Relaxed structures: Ge/Si0.5Ge0.5 on Ge0.875Sn0.125(001)

Each layer is strained to the substrate's lattice, and an alloy is one quasirandom cell.

Bulk Si0.5Ge0.5, strained in its (001) plane (Si0.5Ge0.5), relaxed in r2SCAN+rVV10:
{"group": "P2", "cell": {"a": 8.147, "b": 10.727, "c": 8.147, "beta": 90.0}, "sites": [["Ge", "1a", 0, 0.4369, 0], ["Ge", "1a", 0, 0.932, 0], ["Ge", "1c", 0.5, 0.4426, 0], ["Ge", "1c", 0.5, 0.9376, 0], ["Ge", "2e", 0.0038, 0.5644, 0.7462], ["Ge", "2e", 0.0039, 0.0602, 0.2539], ["Ge", "2e", 0.252, 0.3154, 0.4961], ["Ge", "2e", 0.2522, 0.3096, 0.0038], ["Ge", "2e", 0.2538, 0.6901, 0.2519], ["Ge", "2e", 0.2538, 0.185, 0.7478], ["Si", "1b", 0, 0.4376, 0.5], ["Si", "1b", 0, 0.9326, 0.5], ["Si", "1d", 0.5, 0.4428, 0.5], ["Si", "1d", 0.5, 0.9377, 0.5], ["Si", "2e", 0.2518, 0.8151, 0.5037], ["Si", "2e", 0.252, 0.81, 0.9964], ["Si", "2e", 0.2539, 0.69, 0.7482], ["Si", "2e", 0.2539, 0.185, 0.2521], ["Si", "2e", 0.4963, 0.0606, 0.2539], ["Si", "2e", 0.4964, 0.5648, 0.7462]]}

A superlattice of the two layers (70 Ge and 26 Si atoms), relaxed in r2SCAN:
96
Lattice="8.1473 0 0 0 8.1473 0 0 0 32.8107" pbc="T T T"
Ge 0 0 0.695
Ge 4.074 0 0.65
Ge 0 4.074 0.705
Ge 4.074 4.074 0.659
Ge 2.047 0.007 2.073
Ge 2.047 4.067 2.079
Ge 6.1 4.081 2.079
Ge 6.1 8.141 2.073
Ge 2.043 2.036 3.478
Ge 6.104 2.036 3.466
Ge 2.043 6.112 3.466
Ge 6.104 6.112 3.478
Ge 4.076 2.036 4.875
Ge 8.145 2.036 4.863
Ge 0.003 6.111 4.863
Ge 4.071 6.111 4.875
Ge 0 0 6.262
Ge 4.074 0 6.269
Ge 0 4.074 6.262
Ge 4.074 4.074 6.269
Ge 2.036 0.001 7.661
Ge 6.112 -0.001 7.661
Ge 2.036 4.073 7.664
Ge 6.112 4.074 7.664
Ge 2.036 2.035 9.06
Ge 6.111 2.035 9.06
Ge 2.036 6.112 9.06
Ge 6.111 6.112 9.06
Ge 0.001 2.034 10.456
Ge 4.073 2.034 10.457
Ge -0.001 6.113 10.456
Ge 4.074 6.113 10.457
Ge 0 4.074 11.845
Ge 4.074 4.074 11.849
Ge 0 0 11.858
Ge 4.074 0 11.861
Ge 2.034 4.076 13.241
Ge 6.113 4.071 13.241
Ge 6.113 0.002 13.258
Ge 2.034 8.145 13.258
Ge 2.034 2.045 14.64
Ge 6.113 6.102 14.64
Ge 6.114 2.045 14.651
Ge 2.034 6.102 14.651
Ge 0.007 2.064 16.05
Ge 4.067 2.064 16.037
Ge 4.08 6.083 16.037
Ge 8.141 6.083 16.05
Ge 0 0 17.432
Ge 4.074 0 17.413
Si 0 4.074 17.415
Si 4.074 4.074 17.398
Si 6.102 4.049 18.694
Si 2.045 4.098 18.694
Si 6.102 0.024 18.757
Si 2.045 8.123 18.757
Ge 2.063 2.053 20.044
Si 6.084 2.053 20.035
Si 2.064 6.094 20.035
Ge 6.084 6.094 20.045
Si 4.105 2.069 21.378
Ge 8.113 2.07 21.393
Ge 0.034 6.078 21.393
Si 4.042 6.078 21.378
Ge 4.074 0 22.694
Si 4.074 4.074 22.69
Ge 0 0 22.76
Si 0 4.074 22.754
Ge 2.055 0.032 24.126
Ge 2.054 4.04 24.063
Ge 6.094 4.107 24.063
Ge 6.092 8.115 24.126
Si 2.07 2.056 25.465
Ge 6.079 2.056 25.464
Ge 2.069 6.091 25.464
Si 6.077 6.091 25.465
Ge 0.033 2.072 26.806
Si 4.044 2.071 26.801
Si 4.104 6.076 26.801
Ge 8.114 6.076 26.806
Ge 4.074 0 28.114
Si 4.074 4.074 28.123
Ge 0 0 28.176
Si 0 4.074 28.182
Si 6.094 4.042 29.444
Si 2.054 4.106 29.444
Si 6.092 0.031 29.481
Si 2.055 8.116 29.481
Ge 2.071 2.044 30.773
Si 6.076 2.043 30.781
Si 2.072 6.104 30.781
Ge 6.077 6.103 30.773
Si 4.098 2.042 32.124
Ge 8.12 2.042 32.117
Ge 0.027 6.106 32.117
Si 4.05 6.106 32.124
